Relaxed structures from a DFT study of an ordered monolayer of the carboxylic acid C3H6O2 (R-COOH → RCOO* + H*, R = ethyl, H* on a surface anion) on bare monoclinic HfO2(-111)

They can include metastable forms, forms that only their symmetry keeps from distorting, and reference structures, such as a clean host or a free molecule. Many lattices were held, and may come from another functional. Learned potentials proposed many of the starting structures, and made any amorphous part.

A slab (6 C, 12 H, 12 Hf and 28 O atoms), relaxed in rev-vdW-DF2 with the first 12 atoms held:
58
Lattice="6.2653 3.6776 0 -5.6051 3.6776 0 0 0 30" pbc="T T F"
O -3.946 3.174 1
O 4.985 4.093 1.448
O -1.22 4.177 1.553
Hf -2.428 2.306 1.904
O 2.559 4.306 1.949
O 1.771 1.988 2.135
Hf 3.791 2.556 2.16
Hf 0.645 3.773 2.445
Hf -5.026 3.994 2.425
O 0.221 5.776 2.943
O -0.571 2.208 3.154
O -3.358 3.061 3.492
O 3.734 2.902 4.127
O 1.033 3.854 4.504
O 0.227 0.265 4.739
Hf -0.122 5.709 5.058
O -1.389 4.096 5.215
Hf -0.282 2.257 5.286
Hf -3.334 3.493 5.481
O -2.218 1.676 5.561
Hf 2.785 3.778 5.752
O 1.782 1.823 6.01
O 1.639 5.6 6.281
O 4.469 2.868 6.631
O -0.246 2.662 7.328
O -2.99 3.614 7.665
O 2.411 3.655 7.861
Hf 1.449 1.711 8.119
O 0.195 0.12 8.32
Hf 1.959 5.658 8.437
Hf 4.502 3.284 8.656
O -0.003 5.063 8.662
Hf -1.263 3.464 8.949
O -2.297 1.575 9.081
O -2.446 5.363 9.438
O 0.488 2.519 9.778
H -2.666 5.342 10.483
O 1.702 6.028 10.548
H 0.473 2.254 10.714
O 5.202 3.17 10.726
O -1.465 3.444 11.121
C 0.658 6.352 11.224
O -2.916 4.996 11.869
C -2.154 3.998 12.054
H 0.913 3.964 12.656
H 2.453 4.826 12.705
C 0.704 6.128 12.717
H -1.671 1.371 12.813
H -5.044 3.328 13.149
C 1.426 4.833 13.092
H -0.33 6.158 13.093
H -0.19 2.221 13.289
C -1.257 2.099 13.527
C -2.005 3.427 13.453
H -3.018 3.344 13.88
H -1.503 4.203 14.06
H 1.458 4.703 14.185
H -1.328 1.674 14.541

A slab (6 C, 12 H, 12 Hf and 28 O atoms), relaxed in rev-vdW-DF2 with the first 12 atoms held:
58
Lattice="6.2653 3.6776 0 -5.6051 3.6776 0 0 0 30" pbc="T T F"
O -3.946 3.174 1
O 4.985 4.093 1.448
O -1.22 4.177 1.553
Hf -2.428 2.306 1.904
O 2.559 4.306 1.949
O 1.771 1.988 2.135
Hf 3.791 2.556 2.16
Hf 0.645 3.773 2.445
Hf -5.026 3.994 2.425
O 0.221 5.776 2.943
O -0.571 2.208 3.154
O -3.358 3.061 3.492
O 3.734 2.902 4.127
O 1.033 3.853 4.504
O 0.228 0.266 4.738
Hf -0.122 5.71 5.058
O -1.389 4.098 5.213
Hf -0.283 2.259 5.287
Hf -3.334 3.494 5.48
O -2.218 1.677 5.559
Hf 2.786 3.779 5.751
O 1.781 1.823 6.011
O 1.639 5.602 6.277
O 4.471 2.871 6.632
O -0.248 2.666 7.33
O -2.99 3.61 7.663
O 2.412 3.658 7.858
Hf 1.446 1.713 8.116
O 0.197 0.121 8.322
Hf 1.967 5.657 8.431
Hf 4.508 3.281 8.657
O 0.003 5.06 8.66
Hf -1.264 3.468 8.956
O -2.287 1.573 9.08
O -2.44 5.367 9.415
O 0.483 2.522 9.784
H -2.687 5.354 10.466
O 1.722 6.021 10.533
H 0.474 2.234 10.713
O 5.215 3.135 10.743
O -1.496 3.468 11.147
C 0.674 6.308 11.22
O -2.956 5.056 11.808
C -2.192 4.071 12.047
H 0.933 3.843 12.566
H 2.479 4.693 12.571
C 0.742 6.013 12.701
C 1.469 4.698 13.005
H -0.284 6.028 13.1
H 1.274 6.863 13.166
H -2.523 2.552 13.475
C -2.062 3.555 13.465
H -0.99 3.378 13.653
H 1.546 4.536 14.091
H -3.742 4.638 14.341
C -2.674 4.458 14.531
H -2.181 5.442 14.55
H -2.571 4.004 15.528

A slab (6 C, 12 H, 12 Hf and 28 O atoms), relaxed in rev-vdW-DF2 with the first 12 atoms held:
58
Lattice="6.2653 3.6776 0 -5.6051 3.6776 0 0 0 30" pbc="T T F"
O -3.946 3.174 1
O 4.985 4.093 1.448
O -1.22 4.177 1.553
Hf -2.428 2.306 1.904
O 2.559 4.306 1.949
O 1.771 1.988 2.135
Hf 3.791 2.556 2.16
Hf 0.645 3.773 2.445
Hf -5.026 3.994 2.425
O 0.221 5.776 2.943
O -0.571 2.208 3.154
O -3.358 3.061 3.492
O 3.737 2.911 4.131
O 1.039 3.863 4.506
O 0.223 0.262 4.742
Hf -0.125 5.708 5.06
O -1.395 4.095 5.182
Hf -0.286 2.262 5.275
Hf -3.336 3.499 5.48
O -2.214 1.673 5.574
Hf 2.787 3.773 5.769
O 1.767 1.83 6.003
O 1.638 5.604 6.299
O 4.45 2.813 6.65
O -0.223 2.735 7.307
O -2.991 3.655 7.628
O 2.4 3.66 7.884
Hf 1.431 1.728 8.116
O 0.189 0.129 8.334
Hf 1.999 5.689 8.437
Hf 4.513 3.291 8.677
O -2.219 1.588 8.872
Hf -1.26 3.49 8.915
O 0.059 5.112 8.867
O -2.468 5.331 9.395
O 0.433 2.513 9.794
H 2.942 1.937 10.391
O -4.037 2.662 10.49
H 0.726 2.573 10.721
O 4.652 3.412 10.851
O -1.92 3.27 10.989
C -3.106 2.952 11.324
O 2.824 2.466 11.758
C 3.962 3.028 11.862
C -3.479 2.972 12.785
H -4.208 3.798 12.885
H 2.217 5.727 12.992
C 4.588 3.199 13.23
H 5.244 4.082 13.196
H -0.337 6.01 13.344
H -1.788 4.108 13.514
H -1.578 2.358 13.659
C -2.311 3.171 13.742
H 2.942 4.128 14.319
H 2.964 2.36 14.413
C 3.603 3.253 14.394
H -2.664 3.211 14.783
H 4.14 3.317 15.352

A slab (3 C, 6 H, 12 Hf and 26 O atoms), relaxed in rev-vdW-DF2 with the first 12 atoms held:
47
Lattice="6.2653 3.6776 0 -5.6051 3.6776 0 0 0 30" pbc="T T F"
O -3.946 3.174 1
O 4.985 4.093 1.448
O -1.22 4.177 1.553
Hf -2.428 2.306 1.904
O 2.559 4.306 1.949
O 1.771 1.988 2.135
Hf 3.791 2.556 2.16
Hf 0.645 3.773 2.445
Hf -5.026 3.994 2.425
O 0.221 5.776 2.943
O -0.571 2.208 3.154
O -3.358 3.061 3.492
O 3.733 2.905 4.124
O 1.035 3.856 4.502
O 0.229 0.274 4.739
Hf -0.11 5.705 5.031
O -1.389 4.101 5.2
Hf -0.286 2.263 5.313
Hf -3.339 3.507 5.489
O -2.216 1.675 5.582
Hf 2.76 3.789 5.744
O 1.783 1.824 6.042
O 1.626 5.616 6.287
O 4.475 2.854 6.599
O -0.214 2.753 7.337
O -2.983 3.579 7.648
O 2.406 3.694 7.829
Hf 1.486 1.73 8.186
O 0.214 0.139 8.385
Hf 4.5 3.232 8.542
Hf 2.041 5.686 8.462
Hf -1.261 3.539 8.943
O 0.112 5.127 8.894
O -2.215 1.506 9.05
O -2.344 5.397 9.267
O 0.46 2.567 9.846
O -4.04 2.803 10.491
H 0.334 2.085 10.681
O -1.917 3.324 11.041
C -3.113 3.016 11.348
H 0.869 5.594 12.594
H -5.498 3.68 12.748
C -3.464 2.901 12.816
C 1.307 6.465 13.102
H -2.923 2.013 13.192
H -3.007 3.761 13.332
H 1.129 6.367 14.182

A slab (3 C, 6 H, 12 Hf and 26 O atoms), relaxed in rev-vdW-DF2 with the first 12 atoms held:
47
Lattice="6.2653 3.6776 0 -5.6051 3.6776 0 0 0 30" pbc="T T F"
O -3.946 3.174 1
O 4.985 4.093 1.448
O -1.22 4.177 1.553
Hf -2.428 2.306 1.904
O 2.559 4.306 1.949
O 1.771 1.988 2.135
Hf 3.791 2.556 2.16
Hf 0.645 3.773 2.445
Hf -5.026 3.994 2.425
O 0.221 5.776 2.943
O -0.571 2.208 3.154
O -3.358 3.061 3.492
O 3.734 2.905 4.124
O 1.035 3.856 4.502
O 0.229 0.274 4.739
Hf -0.109 5.705 5.031
O -1.389 4.101 5.199
Hf -0.286 2.263 5.314
Hf -3.338 3.507 5.489
O -2.216 1.675 5.583
Hf 2.76 3.789 5.744
O 1.782 1.825 6.043
O 1.626 5.616 6.287
O 4.474 2.853 6.599
O -0.214 2.755 7.338
O -2.983 3.582 7.647
O 2.407 3.693 7.83
Hf 1.488 1.731 8.188
O 0.214 0.139 8.383
Hf 4.501 3.232 8.541
Hf 2.041 5.687 8.461
Hf -1.261 3.54 8.941
O 0.111 5.127 8.893
O -2.212 1.508 9.044
O -2.342 5.396 9.273
O 0.461 2.57 9.844
O -4.03 2.794 10.486
H 0.346 2.1 10.687
O -1.907 3.291 11.049
C -3.087 2.926 11.347
H 1.14 5.006 12.356
H 2.677 4.141 12.579
C -3.429 2.632 12.789
C 2.072 4.988 12.939
H -4.054 3.468 13.153
H -2.5 2.639 13.377
H 1.824 4.806 13.994

A slab (3 C, 6 H, 12 Hf and 26 O atoms), relaxed in rev-vdW-DF2 with the first 12 atoms held:
47
Lattice="6.2653 3.6776 0 -5.6051 3.6776 0 0 0 30" pbc="T T F"
O -3.946 3.174 1
O 4.985 4.093 1.448
O -1.22 4.177 1.553
Hf -2.428 2.306 1.904
O 2.559 4.306 1.949
O 1.771 1.988 2.135
Hf 3.791 2.556 2.16
Hf 0.645 3.773 2.445
Hf -5.026 3.994 2.425
O 0.221 5.776 2.943
O -0.571 2.208 3.154
O -3.358 3.061 3.492
O 3.734 2.916 4.136
O 1.039 3.848 4.503
O 0.234 0.271 4.737
Hf -0.129 5.708 5.068
O -1.397 4.104 5.193
Hf -0.276 2.257 5.265
Hf -3.346 3.5 5.477
O -2.21 1.682 5.576
Hf 2.788 3.781 5.777
O 1.786 1.83 6.055
O 1.63 5.595 6.283
O 4.476 2.868 6.66
O -0.203 2.764 7.272
O -3.022 3.582 7.606
O 2.424 3.692 7.916
Hf 1.492 1.735 8.184
O 0.203 0.173 8.367
Hf 1.99 5.699 8.46
Hf 4.488 3.246 8.714
O 0.065 5.087 8.719
Hf -1.263 3.516 8.771
O -2.263 1.637 9.129
O -2.375 5.305 9.319
O 0.303 2.537 9.874
H -0.052 1.78 10.385
O 1.783 6.131 10.569
O 5.283 3.27 10.776
C 0.785 6.535 11.262
C 0.942 6.562 12.767
H -3.198 2.42 12.868
H 0.388 0.271 13.049
H 2.013 4.683 13.015
H -0.018 6.239 13.201
C 2.117 5.743 13.292
H 2.175 5.812 14.387

A slab (12 Hf and 24 O atoms), relaxed in rev-vdW-DF2 with the first 12 atoms held:
36
Lattice="6.2653 3.6776 0 -5.6051 3.6776 0 0 0 30" pbc="T T F"
O -3.946 3.174 1
O 4.985 4.093 1.448
O -1.22 4.177 1.553
Hf -2.428 2.306 1.904
O 2.559 4.306 1.949
O 1.771 1.988 2.135
Hf 3.791 2.556 2.16
Hf 0.645 3.773 2.445
Hf -5.026 3.994 2.425
O 0.221 5.776 2.943
O -0.571 2.208 3.154
O -3.358 3.061 3.492
O 3.735 2.892 4.135
O 1.032 3.86 4.5
O 0.223 0.26 4.74
Hf -0.122 5.701 5.035
O -1.392 4.105 5.204
Hf -0.287 2.241 5.28
Hf -3.336 3.534 5.507
O -2.231 1.669 5.581
Hf 2.765 3.751 5.752
O 1.758 1.838 6.047
O 1.611 5.593 6.287
O 4.513 2.883 6.653
O -0.268 2.708 7.297
O -3.051 3.569 7.63
O 2.422 3.675 7.845
Hf 1.996 5.682 8.342
Hf 1.401 1.782 8.363
Hf 4.455 3.216 8.629
O -5.395 3.787 8.656
O 0.081 5.145 8.835
Hf -1.199 3.467 8.89
O -2.406 1.599 9.242
O -2.345 5.357 9.347
O 0.323 2.601 9.796
